Relaxed structures: P-6m2 NbN(10-10) on C2/m TiO(20-1)

3 cells of NbN(10-10) on 1 of TiO(20-1), with [1-213] along [010]; the film is strained by +2.4% and −0.5% in the plane and −0.4% along its normal. The learned potential PET-MAD placed the film on the substrate, for up to three pairs of terminations. DFT then relaxed up to 6 Å on each side of the interface, with the rest of the substrate held and the rest of the film rigid, and the same atoms of each slab alone.

The interface (15 N, 15 Nb, 15 O and 15 Ti atoms), relaxed in r2SCAN+rVV10:
60
Lattice="4.1283 0 0 2.0641 6.2722 0 0 0 38.4" pbc="T T F"
O 4.122 0.028 7.619
O 2.061 1.86 7.63
O 4.119 4.126 7.649
Ti 4.124 6.035 7.725
Ti 4.122 2.164 7.761
Ti 2.06 2.054 9.689
Ti 4.126 4.051 9.692
Ti 2.061 6.241 9.706
O 4.125 6.194 9.694
O 2.061 4.139 9.779
Ti 4.125 1.941 11.655
O 2.061 2.069 11.77
O 4.128 4.072 11.776
O 2.058 6.206 11.778
Ti 2.064 4.197 11.886
O 4.127 2.011 13.758
Ti 2.063 2.1 13.828
Ti 4.128 4.126 13.823
Ti 2.063 6.155 13.79
O 4.127 6.241 13.897
Ti 2.065 4.042 15.757
O 2.066 2.067 15.87
O 4.129 4.23 15.862
O 2.065 6.158 15.855
Ti 2.065 0.101 16.03
Ti 4.13 0.04 17.918
Ti 2.066 2.052 17.938
O 2.066 4.184 17.904
Ti 4.13 4.214 17.948
O 4.13 2.079 18.065
N 2.065 2.083 19.949
N 4.132 4.172 19.942
N 2.065 6.24 19.935
Nb 4.131 2.064 20.605
Nb 2.066 4.171 20.641
Nb 4.129 6.259 20.597
N 3.107 1.031 22.309
N 1.032 3.116 22.309
N 3.09 5.205 22.316
Nb 1.035 1.026 23.16
Nb 3.098 3.115 23.16
Nb 5.16 5.209 23.164
N 2.066 2.071 24.853
N 4.131 4.161 24.853
N 2.066 6.252 24.853
Nb 4.128 2.071 25.7
Nb 2.064 4.162 25.7
Nb 4.128 6.253 25.7
N 3.093 1.028 27.393
N 1.029 3.119 27.393
N 3.093 5.21 27.393
Nb 1.029 1.028 28.251
Nb 3.094 3.119 28.251
Nb 5.158 5.21 28.251
N 2.064 2.074 29.935
N 4.128 4.164 29.935
N 2.064 6.255 29.935
Nb 4.13 2.079 30.754
Nb 2.066 4.169 30.754
Nb 4.13 6.26 30.754

The strained slab of P-6m2 NbN(10-10) alone (15 N and 15 Nb atoms), relaxed in r2SCAN+rVV10:
30
Lattice="4.1283 0 0 2.0641 6.2722 0 0 0 24" pbc="T T F"
N 2.066 2.04 6.627
N 4.131 4.131 6.627
N 2.066 6.222 6.627
Nb 4.131 2.041 7.202
Nb 2.066 4.131 7.202
Nb 4.131 6.222 7.202
N 3.098 0.995 8.971
N 1.034 3.086 8.971
N 3.098 5.176 8.971
Nb 1.034 0.995 9.804
Nb 3.098 3.086 9.804
Nb 5.163 5.176 9.804
N 2.067 2.04 11.51
N 4.131 4.131 11.51
N 2.067 6.221 11.51
Nb 4.128 2.041 12.357
Nb 2.064 4.132 12.357
Nb 4.128 6.222 12.357
N 3.094 0.998 14.05
N 1.029 3.088 14.05
N 3.094 5.179 14.05
Nb 1.03 0.998 14.908
Nb 3.094 3.088 14.908
Nb 5.158 5.179 14.908
N 2.064 2.043 16.592
N 4.128 4.134 16.592
N 2.064 6.225 16.592
Nb 4.131 2.048 17.411
Nb 2.066 4.139 17.411
Nb 4.131 6.229 17.411

The interface (15 N, 15 Nb, 15 O and 15 Ti atoms), relaxed in r2SCAN+rVV10:
60
Lattice="4.1283 0 0 2.0641 6.2722 0 0 0 38.4" pbc="T T F"
O 4.12 1.949 7.43
O 2.057 4.112 7.412
Ti 2.052 6.131 7.741
Ti 2.053 2.026 7.758
Ti 4.121 4.067 7.819
Ti 4.124 6.106 9.613
Ti 4.128 2.046 9.662
O 2.064 1.974 9.756
O 4.118 4.082 9.751
O 2.059 6.196 9.752
O 4.129 6.154 11.745
Ti 2.058 1.984 11.797
Ti 4.129 4.036 11.777
Ti 2.066 6.209 11.811
O 2.063 4.091 11.866
Ti 4.127 1.89 13.712
O 2.063 2.087 13.843
O 4.127 4.022 13.839
O 2.062 6.186 13.837
Ti 2.063 4.198 13.991
O 4.127 2.025 15.829
Ti 2.062 2.151 15.936
Ti 4.127 4.135 15.905
Ti 2.063 6.152 15.852
O 4.128 6.259 16.004
Ti 2.062 4.032 17.936
O 2.063 6.127 17.921
O 2.065 2.064 18.01
O 4.127 4.339 17.956
Ti 2.059 0.188 18.087
N 4.132 6.261 20.048
N 4.131 2.065 20.141
N 2.065 4.158 20.053
Nb 4.13 0.011 20.74
Nb 2.066 2.086 20.711
Nb 4.13 4.116 20.709
N 1.035 1.016 22.438
N 3.095 3.119 22.437
N 5.162 5.204 22.416
Nb 3.099 1.022 23.281
Nb 1.032 3.114 23.28
Nb 3.098 5.202 23.273
N 4.13 2.067 24.973
N 2.066 4.157 24.973
N 4.13 6.248 24.973
Nb 2.064 2.068 25.82
Nb 4.128 4.158 25.82
Nb 2.064 6.249 25.82
N 1.029 1.024 27.513
N 3.093 3.115 27.513
N 5.157 5.206 27.513
Nb 3.093 1.024 28.371
Nb 1.029 3.115 28.371
Nb 3.093 5.206 28.371
N 4.128 2.07 30.055
N 2.064 4.161 30.055
N 4.128 6.251 30.055
Nb 2.066 2.075 30.874
Nb 4.13 4.165 30.874
Nb 2.066 6.256 30.874
